Relaxed surfaces of Cu2CdSnSe4 (I-42m)

Miller indices refer to the conventional cell with roughly a = 5.8 Å, c = 11.4 Å. A slab's termination, or an adsorbate's site, needn't be the most stable one. Unless it was free, the lattice is the bulk crystal's, which may come from another functional.

A (102) slab (5 Cd, 10 Cu, 20 Se and 5 Sn atoms), relaxed in RPBE:
40
Lattice="5.9964 0 0 0 16.7943 0 0 0 23.0806" pbc="T T F"
Se 1.377 6.256 7.086
Se 1.605 2.378 7.218
Sn 5.958 8.525 7.313
Se 1.467 14.605 7.289
Se 1.597 10.589 7.393
Cd 0.373 0.211 7.86
Cu 0.349 4.287 7.912
Cu 0.375 12.545 7.953
Cu 2.774 2.051 9.28
Cd 2.884 6.294 9.307
Se 4.387 12.405 9.296
Se 4.429 3.989 9.363
Cu 2.922 10.359 9.414
Sn 2.942 14.634 9.428
Se 4.315 0.107 9.624
Se 4.491 8.485 9.569
Se 1.419 1.94 11.424
Sn 5.913 4.115 11.54
Se 1.457 10.252 11.453
Cd 5.937 12.512 11.54
Cu 5.932 16.757 11.509
Cu 5.932 8.268 11.572
Se 1.457 14.773 11.628
Se 1.419 6.29 11.656
Se 4.315 8.123 13.457
Se 4.491 16.539 13.511
Se 4.429 4.241 13.718
Sn 2.942 10.391 13.653
Cu 2.922 14.666 13.667
Cd 2.884 1.936 13.774
Cu 2.774 6.179 13.801
Se 4.387 12.62 13.785
Cu 0.375 12.48 15.127
Cu 0.349 3.943 15.169
Cd 0.373 8.019 15.221
Se 1.597 14.435 15.688
Se 1.467 10.42 15.791
Sn 5.958 16.5 15.768
Se 1.605 5.852 15.863
Se 1.377 1.974 15.995

A (102) slab with OH added as an adsorbate (10 Cd, 20 Cu, 1 H, 1 O, 40 Se and 10 Sn atoms), relaxed in RPBE with the first 44 atoms held:
82
Lattice="11.9927 0 0 0 16.7943 0 0 0 23.0806" pbc="T T F"
Se 1.377 6.256 5.836
Se 7.373 6.256 5.836
Se 1.605 2.378 5.968
Se 7.601 2.378 5.968
Se 1.467 14.605 6.039
Se 7.463 14.605 6.039
Sn 5.958 8.525 6.063
Sn 11.954 8.525 6.063
Se 1.597 10.589 6.143
Se 7.593 10.589 6.143
Cd 0.373 0.211 6.61
Cd 6.37 0.211 6.61
Cu 0.349 4.287 6.662
Cu 6.346 4.287 6.662
Cu 0.375 12.545 6.703
Cu 6.371 12.545 6.703
Cu 2.774 2.051 8.03
Cu 8.771 2.051 8.03
Se 4.387 12.405 8.046
Se 10.383 12.405 8.046
Se 4.429 3.989 8.113
Se 10.426 3.989 8.113
Cd 2.884 6.294 8.057
Cd 8.881 6.294 8.057
Cu 2.922 10.359 8.164
Cu 8.918 10.359 8.164
Sn 2.942 14.634 8.178
Sn 8.939 14.634 8.178
Se 4.491 8.485 8.319
Se 10.487 8.485 8.319
Se 4.315 0.107 8.374
Se 10.312 0.107 8.374
Se 1.419 1.94 10.174
Se 7.415 1.94 10.174
Se 1.457 10.252 10.203
Se 7.453 10.252 10.203
Sn 5.913 4.115 10.29
Sn 11.91 4.115 10.29
Cu 5.932 8.268 10.322
Cu 11.929 8.268 10.322
Cd 5.937 12.512 10.29
Cd 11.934 12.512 10.29
Cu 5.932 16.757 10.259
Cu 11.929 16.757 10.259
Se 1.42 6.288 10.416
Se 7.413 6.291 10.411
Se 1.46 14.773 10.384
Se 7.448 14.783 10.38
Se 4.32 8.139 12.221
Se 10.307 8.127 12.215
Se 10.4 16.497 12.225
Se 4.463 16.542 12.264
Sn 2.946 10.404 12.398
Sn 8.931 10.39 12.403
Cd 2.954 2.002 12.473
Cd 8.844 2.007 12.527
Se 4.45 4.278 12.488
Se 10.412 4.262 12.458
Se 4.368 12.645 12.52
Se 10.353 12.617 12.494
Cu 8.783 14.613 12.476
Cu 2.844 14.66 12.498
Cu 2.762 6.186 12.566
Cu 8.737 6.184 12.571
Cu 0.346 4.052 13.911
Cu 0.313 12.422 13.861
Cu 6.33 12.504 13.893
Cu 6.351 4.024 13.964
Cd 0.364 8.03 13.982
Cd 6.368 8.061 13.999
Sn 0.269 16.562 14.033
Sn 6.012 16.591 14.418
Se 7.465 10.472 14.549
Se 1.512 14.373 14.532
Se 7.517 14.467 14.532
Se 1.479 10.435 14.553
Se 1.335 2.039 14.692
Se 1.631 5.891 14.667
Se 7.614 5.909 14.67
Se 7.376 2.002 14.764
H 4.223 15.859 16.047
O 4.773 16.661 16.002

A (102) slab (10 Cd, 20 Cu, 40 Se and 10 Sn atoms), relaxed in RPBE with the first 44 atoms held:
80
Lattice="11.9927 0 0 0 16.7943 0 0 0 23.0806" pbc="T T F"
Se 1.377 6.256 5.836
Se 7.373 6.256 5.836
Se 1.605 2.378 5.968
Se 7.601 2.378 5.968
Se 1.467 14.605 6.039
Se 7.463 14.605 6.039
Sn 5.958 8.525 6.063
Sn 11.954 8.525 6.063
Se 1.597 10.589 6.143
Se 7.593 10.589 6.143
Cd 0.373 0.211 6.61
Cd 6.37 0.211 6.61
Cu 0.349 4.287 6.662
Cu 6.346 4.287 6.662
Cu 0.375 12.545 6.703
Cu 6.371 12.545 6.703
Cu 2.774 2.051 8.03
Cu 8.771 2.051 8.03
Se 4.387 12.405 8.046
Se 10.383 12.405 8.046
Se 4.429 3.989 8.113
Se 10.426 3.989 8.113
Cd 2.884 6.294 8.057
Cd 8.881 6.294 8.057
Cu 2.922 10.359 8.164
Cu 8.918 10.359 8.164
Sn 2.942 14.634 8.178
Sn 8.939 14.634 8.178
Se 4.491 8.485 8.319
Se 10.487 8.485 8.319
Se 4.315 0.107 8.374
Se 10.312 0.107 8.374
Se 1.419 1.94 10.174
Se 7.415 1.94 10.174
Se 1.457 10.252 10.203
Se 7.453 10.252 10.203
Sn 5.913 4.115 10.29
Sn 11.91 4.115 10.29
Cu 5.932 8.268 10.322
Cu 11.929 8.268 10.322
Cd 5.937 12.512 10.29
Cd 11.934 12.512 10.29
Cu 5.932 16.757 10.259
Cu 11.929 16.757 10.259
Se 1.421 6.288 10.416
Se 7.415 6.291 10.404
Se 1.448 14.774 10.378
Se 7.448 14.781 10.383
Se 4.3 8.144 12.209
Se 10.321 8.116 12.216
Se 10.384 16.488 12.236
Se 4.495 16.538 12.272
Cd 3.024 2.01 12.416
Sn 2.954 10.421 12.395
Sn 8.92 10.364 12.409
Se 10.424 4.243 12.464
Se 4.464 4.307 12.489
Se 10.347 12.594 12.503
Se 4.367 12.658 12.521
Cu 8.787 14.568 12.464
Cu 2.806 14.76 12.522
Cd 8.824 2.002 12.562
Cu 2.733 6.195 12.571
Cu 8.766 6.182 12.554
Sn 0.454 16.539 13.793
Cu 0.371 4.039 13.901
Cu 0.3 12.409 13.873
Cu 6.349 12.509 13.876
Cu 6.371 3.932 13.963
Cd 0.382 8.015 13.988
Cd 6.354 8.035 13.969
Se 7.444 10.439 14.539
Se 7.541 14.455 14.521
Se 1.391 2.009 14.626
Se 7.595 5.876 14.617
Se 1.481 10.428 14.551
Se 1.506 14.344 14.562
Sn 5.863 16.51 14.621
Se 1.638 5.874 14.689
Se 7.371 1.959 14.795

A (102) slab with O2H added as an adsorbate (10 Cd, 20 Cu, 1 H, 2 O, 40 Se and 10 Sn atoms), relaxed in RPBE with the first 44 atoms held:
83
Lattice="11.9927 0 0 0 16.7943 0 0 0 23.0806" pbc="T T F"
Se 1.377 6.256 5.836
Se 7.373 6.256 5.836
Se 1.605 2.378 5.968
Se 7.601 2.378 5.968
Se 1.467 14.605 6.039
Se 7.463 14.605 6.039
Sn 5.958 8.525 6.063
Sn 11.954 8.525 6.063
Se 1.597 10.589 6.143
Se 7.593 10.589 6.143
Cd 0.373 0.211 6.61
Cd 6.37 0.211 6.61
Cu 0.349 4.287 6.662
Cu 6.346 4.287 6.662
Cu 0.375 12.545 6.703
Cu 6.371 12.545 6.703
Cu 2.774 2.051 8.03
Cu 8.771 2.051 8.03
Se 4.387 12.405 8.046
Se 10.383 12.405 8.046
Se 4.429 3.989 8.113
Se 10.426 3.989 8.113
Cd 2.884 6.294 8.057
Cd 8.881 6.294 8.057
Cu 2.922 10.359 8.164
Cu 8.918 10.359 8.164
Sn 2.942 14.634 8.178
Sn 8.939 14.634 8.178
Se 4.491 8.485 8.319
Se 10.487 8.485 8.319
Se 4.315 0.107 8.374
Se 10.312 0.107 8.374
Se 1.419 1.94 10.174
Se 7.415 1.94 10.174
Se 1.457 10.252 10.203
Se 7.453 10.252 10.203
Sn 5.913 4.115 10.29
Sn 11.91 4.115 10.29
Cu 5.932 8.268 10.322
Cu 11.929 8.268 10.322
Cd 5.937 12.512 10.29
Cd 11.934 12.512 10.29
Cu 5.932 16.757 10.259
Cu 11.929 16.757 10.259
Se 1.419 6.29 10.406
Se 7.414 6.291 10.409
Se 1.464 14.775 10.383
Se 7.449 14.779 10.373
Se 4.328 8.13 12.216
Se 10.303 8.135 12.209
Se 10.46 16.543 12.233
Se 4.478 16.549 12.275
Sn 2.942 10.394 12.404
Sn 8.944 10.409 12.399
Cu 2.911 14.644 12.443
Cu 8.862 14.693 12.434
Cd 2.874 1.95 12.543
Cd 8.875 1.969 12.511
Se 4.429 4.24 12.472
Se 10.412 4.264 12.457
Se 4.387 12.628 12.533
Se 10.375 12.635 12.508
Cu 2.785 6.182 12.551
Cu 8.742 6.185 12.567
Cu 0.328 3.971 13.916
Cu 6.335 4.029 13.932
Cu 0.353 12.457 13.868
Cu 6.351 12.502 13.903
Cd 0.359 8.035 13.976
Cd 6.382 8.057 13.989
Se 1.533 14.448 14.442
Sn 6.072 16.572 14.409
Se 1.474 10.429 14.548
Se 7.48 10.464 14.548
Se 7.582 14.46 14.475
Sn 11.944 16.544 14.452
Se 1.6 5.867 14.607
Se 7.39 2.025 14.743
Se 7.615 5.897 14.661
Se 1.335 2.002 14.755
H 3.571 15.136 16.059
O 4.836 16.579 16.063
O 4.502 15.18 16.372

A (102) slab (10 Cd, 20 Cu, 40 Se and 10 Sn atoms), relaxed in RPBE with the first 44 atoms held:
80
Lattice="11.9927 0 0 0 16.7943 0 0 0 23.0806" pbc="T T F"
Se 1.377 6.256 5.836
Se 7.373 6.256 5.836
Se 1.605 2.378 5.968
Se 7.601 2.378 5.968
Se 1.467 14.605 6.039
Se 7.463 14.605 6.039
Sn 5.958 8.525 6.063
Sn 11.954 8.525 6.063
Se 1.597 10.589 6.143
Se 7.593 10.589 6.143
Cd 0.373 0.211 6.61
Cd 6.37 0.211 6.61
Cu 0.349 4.287 6.662
Cu 6.346 4.287 6.662
Cu 0.375 12.545 6.703
Cu 6.371 12.545 6.703
Cu 2.774 2.051 8.03
Cu 8.771 2.051 8.03
Se 4.387 12.405 8.046
Se 10.383 12.405 8.046
Se 4.429 3.989 8.113
Se 10.426 3.989 8.113
Cd 2.884 6.294 8.057
Cd 8.881 6.294 8.057
Cu 2.922 10.359 8.164
Cu 8.918 10.359 8.164
Sn 2.942 14.634 8.178
Sn 8.939 14.634 8.178
Se 4.491 8.485 8.319
Se 10.487 8.485 8.319
Se 4.315 0.107 8.374
Se 10.312 0.107 8.374
Se 1.419 1.94 10.174
Se 7.415 1.94 10.174
Se 1.457 10.252 10.203
Se 7.453 10.252 10.203
Sn 5.913 4.115 10.29
Sn 11.91 4.115 10.29
Cu 5.932 8.268 10.322
Cu 11.929 8.268 10.322
Cd 5.937 12.512 10.29
Cd 11.934 12.512 10.29
Cu 5.932 16.757 10.259
Cu 11.929 16.757 10.259
Se 1.417 6.289 10.406
Se 7.415 6.289 10.406
Se 1.455 14.774 10.376
Se 7.454 14.77 10.377
Se 4.31 8.123 12.199
Se 10.309 8.121 12.2
Se 4.477 16.537 12.252
Se 10.487 16.544 12.264
Sn 2.936 10.388 12.403
Sn 8.94 10.389 12.4
Cu 2.905 14.653 12.419
Cu 8.915 14.662 12.422
Cd 2.875 1.959 12.521
Cd 8.893 1.958 12.51
Se 4.43 4.243 12.466
Se 10.433 4.25 12.474
Cu 8.766 6.171 12.546
Se 4.379 12.617 12.527
Se 10.378 12.624 12.533
Cu 2.767 6.183 12.552
Cu 0.359 3.946 13.928
Cu 6.363 3.952 13.904
Cd 6.38 8.012 13.935
Cu 0.37 12.487 13.872
Cu 6.363 12.462 13.866
Cd 0.37 8.024 13.961
Se 1.596 14.434 14.449
Se 7.59 14.411 14.445
Sn 6.022 16.512 14.427
Se 1.462 10.426 14.541
Se 7.464 10.412 14.537
Sn 11.968 16.508 14.507
Se 1.602 5.861 14.619
Se 7.609 5.852 14.621
Se 7.377 1.987 14.747
Se 1.387 1.978 14.756

A (102) slab with O2H added as an adsorbate (10 Cd, 20 Cu, 1 H, 2 O, 40 Se and 10 Sn atoms), relaxed in RPBE with the first 44 atoms held:
83
Lattice="11.9927 0 0 0 16.7943 0 0 0 23.0806" pbc="T T F"
Se 1.377 6.256 5.836
Se 7.373 6.256 5.836
Se 1.605 2.378 5.968
Se 7.601 2.378 5.968
Se 1.467 14.605 6.039
Se 7.463 14.605 6.039
Sn 5.958 8.525 6.063
Sn 11.954 8.525 6.063
Se 1.597 10.589 6.143
Se 7.593 10.589 6.143
Cd 0.373 0.211 6.61
Cd 6.37 0.211 6.61
Cu 0.349 4.287 6.662
Cu 6.346 4.287 6.662
Cu 0.375 12.545 6.703
Cu 6.371 12.545 6.703
Cu 2.774 2.051 8.03
Cu 8.771 2.051 8.03
Se 4.387 12.405 8.046
Se 10.383 12.405 8.046
Se 4.429 3.989 8.113
Se 10.426 3.989 8.113
Cd 2.884 6.294 8.057
Cd 8.881 6.294 8.057
Cu 2.922 10.359 8.164
Cu 8.918 10.359 8.164
Sn 2.942 14.634 8.178
Sn 8.939 14.634 8.178
Se 4.491 8.485 8.319
Se 10.487 8.485 8.319
Se 4.315 0.107 8.374
Se 10.312 0.107 8.374
Se 1.419 1.94 10.174
Se 7.415 1.94 10.174
Se 1.457 10.252 10.203
Se 7.453 10.252 10.203
Sn 5.913 4.115 10.29
Sn 11.91 4.115 10.29
Cu 5.932 8.268 10.322
Cu 11.929 8.268 10.322
Cd 5.937 12.512 10.29
Cd 11.934 12.512 10.29
Cu 5.932 16.757 10.259
Cu 11.929 16.757 10.259
Se 1.417 6.291 10.41
Se 7.417 6.288 10.417
Se 1.449 14.783 10.381
Se 7.458 14.775 10.386
Se 4.315 8.125 12.216
Se 10.314 8.144 12.22
Se 4.393 16.48 12.218
Se 10.465 16.548 12.282
Cd 8.968 2.016 12.447
Sn 2.932 10.383 12.405
Sn 8.941 10.41 12.399
Cd 2.859 2.003 12.519
Se 4.419 4.26 12.457
Se 10.454 4.29 12.491
Se 4.352 12.61 12.492
Se 10.359 12.653 12.515
Cu 2.765 14.592 12.483
Cu 8.825 14.683 12.518
Cu 2.738 6.187 12.569
Cu 8.754 6.19 12.567
Cu 6.346 4.072 13.909
Cu 6.302 12.414 13.861
Cu 0.323 12.502 13.892
Cu 0.367 4.034 13.962
Cd 6.368 8.024 13.983
Cd 0.367 8.066 14
Sn 6.29 16.528 13.979
Sn 0.05 16.594 14.431
Se 7.502 14.35 14.548
Se 7.475 10.431 14.553
Se 1.466 10.474 14.55
Se 1.52 14.454 14.55
Se 7.322 2.02 14.661
Se 1.623 5.92 14.672
Se 7.64 5.889 14.679
Se 1.405 2.022 14.755
O 10.806 16.465 16.082
H 9.511 1.075 16.21
O 10.444 1.034 16.507
